Relaxed structures from a DFT study of a vacancy of B next to a vacancy of N in BN (P63/mmc); at the measured lattice

They can include metastable forms, forms that only their symmetry keeps from distorting, and reference structures, such as a clean host or a free molecule. Many lattices were held, and may come from another functional. Learned potentials proposed many of the starting structures, and made any amorphous part.

A supercell with the defect (83 B and 83 N atoms, charge -1, net moment 1 μB), relaxed in HSE06:
166
Lattice="-8.764 6.5056 -6.661 -8.764 6.5056 6.661 8.764 6.5056 -6.661" pbc="T T T"
N -1.162 13.775 -11.671
N 0.041 11.667 -11.645
B 0 11.571 -8.364
B -1.25 13.735 -8.364
B -6.258 9.399 -8.321
B -3.753 9.401 -8.332
B -1.249 9.402 -8.344
B 1.252 9.402 -8.342
B 3.757 9.4 -8.325
N -5.006 10.123 -8.328
N -2.502 10.123 -8.336
N 0.002 10.123 -8.345
N 2.506 10.123 -8.333
B -5.005 11.569 -8.33
B -2.499 11.571 -8.345
N -6.258 12.291 -8.325
N -3.754 12.291 -8.334
N -1.251 12.291 -8.342
B -6.258 13.738 -8.325
B -3.753 13.737 -8.342
N -5.006 14.46 -8.331
N -2.503 14.46 -8.346
B -5.007 15.906 -8.329
N -6.258 16.629 -8.32
N 1.248 5.047 -4.994
N 3.743 5.015 -4.994
N -6.245 5.112 -4.994
N -3.75 5.089 -4.996
N -1.251 5.068 -4.995
B 5.088 5.567 -4.993
B -5.001 5.824 -4.994
B -2.498 5.802 -4.995
B 0.005 5.782 -4.995
B 2.511 5.759 -4.993
B -7.514 5.851 -4.99
N 5.091 7.068 -4.992
N -2.487 7.25 -4.995
N 0.02 7.227 -4.995
N 2.538 7.197 -4.993
N -7.458 7.299 -4.994
N -4.983 7.274 -4.994
B 1.285 7.934 -4.994
B 3.837 7.855 -4.993
B 6.343 7.861 -4.997
B -8.733 7.983 -5
B -6.235 8.009 -4.994
B -3.739 7.985 -4.995
B -1.233 7.96 -4.995
N 3.803 9.332 -4.994
N -3.745 9.434 -4.995
N -1.238 9.405 -4.996
N 1.277 9.378 -4.995
N -8.74 9.455 -4.996
N -6.245 9.463 -4.996
B -10.007 10.134 -4.994
B -2.492 10.141 -4.995
B 0.021 10.111 -4.995
B 2.546 10.074 -4.995
B -7.508 10.185 -4.995
B -5 10.171 -4.995
N -10.022 11.603 -4.994
N -7.526 11.641 -4.995
N -5.014 11.619 -4.995
N -2.504 11.587 -4.996
N 0.006 11.556 -4.996
B -3.759 12.324 -4.995
B -1.248 12.293 -4.995
B -8.79 12.366 -4.995
B -6.274 12.354 -4.995
N -1.261 13.738 -4.995
N -8.815 13.831 -4.997
N -6.289 13.801 -4.996
N -3.77 13.768 -4.995
B -7.552 14.544 -4.997
B -5.028 14.504 -4.996
B -2.514 14.475 -4.995
B -10.077 14.587 -4.997
N -5.027 15.946 -4.996
N -7.561 15.985 -4.998
N -10.133 16.073 -4.996
B -6.29 16.684 -4.996
B -8.834 16.781 -4.994
N -3.754 3.617 -1.66
N -1.25 3.617 -1.654
N 1.254 3.617 -1.659
B -6.26 5.064 -1.679
B -3.755 5.063 -1.663
B -1.25 5.062 -1.656
B 1.254 5.062 -1.659
N -7.51 5.786 -1.682
N -5.006 5.786 -1.669
N -2.502 5.786 -1.661
N 0.002 5.786 -1.659
B -7.512 7.231 -1.689
B -5.007 7.232 -1.671
B -2.502 7.232 -1.66
B 0.002 7.232 -1.656
N -8.762 7.954 -1.686
N -6.258 7.955 -1.674
N -3.754 7.955 -1.664
N -1.25 7.955 -1.657
N 1.254 7.954 -1.659
B -11.266 9.398 -1.684
B -8.762 9.398 -1.685
B -6.258 9.399 -1.674
B -3.753 9.401 -1.662
B 1.252 9.402 -1.651
N -12.518 10.123 -1.673
N -10.014 10.123 -1.678
N -7.51 10.123 -1.674
N -5.006 10.123 -1.665
N -2.502 10.123 -1.659
B -15.024 11.57 -1.652
B -12.519 11.568 -1.669
B -10.014 11.567 -1.676
B -7.51 11.568 -1.673
B -5.005 11.569 -1.663
N -13.77 12.292 -1.663
N -11.266 12.292 -1.672
N -8.762 12.291 -1.673
N -6.258 12.291 -1.667
N -3.754 12.291 -1.658
N -1.251 12.291 -1.652
B -13.771 13.738 -1.662
B -11.266 13.738 -1.673
B -8.762 13.738 -1.675
B -6.258 13.738 -1.667
B -3.753 13.737 -1.651
N -15.022 14.46 -1.659
N -12.518 14.46 -1.669
N -10.014 14.46 -1.675
N -7.51 14.46 -1.672
N -5.006 14.46 -1.661
B -2.502 2.892 -1.65
B 0.002 2.892 -1.649
B -1.249 9.402 -1.65
N 0.002 10.123 -1.648
B -2.499 11.571 -1.649
B 0 11.571 -1.631
B -1.25 13.735 -1.629
N -2.503 14.46 -1.648
N -2.477 2.861 1.669
B -3.72 3.581 1.668
N -6.243 5.026 1.666
N -3.744 5.049 1.667
B -7.502 5.756 1.666
B -4.999 5.763 1.666
B -2.507 5.811 1.666
N -7.523 7.204 1.666
N -5.021 7.214 1.665
N -2.524 7.272 1.664
B -8.773 7.942 1.666
B -6.278 7.924 1.666
B -3.78 7.965 1.665
N -11.281 9.415 1.666
N -8.783 9.39 1.666
N -6.302 9.367 1.666
N -3.809 9.408 1.664
B -12.534 10.149 1.665
B -10.028 10.127 1.666
B -7.537 10.108 1.667
B -5.068 10.086 1.666
B -2.665 10.305 1.666
N -7.51 5.786 5.012
B -7.512 7.231 5.017
N -8.762 7.954 5.012
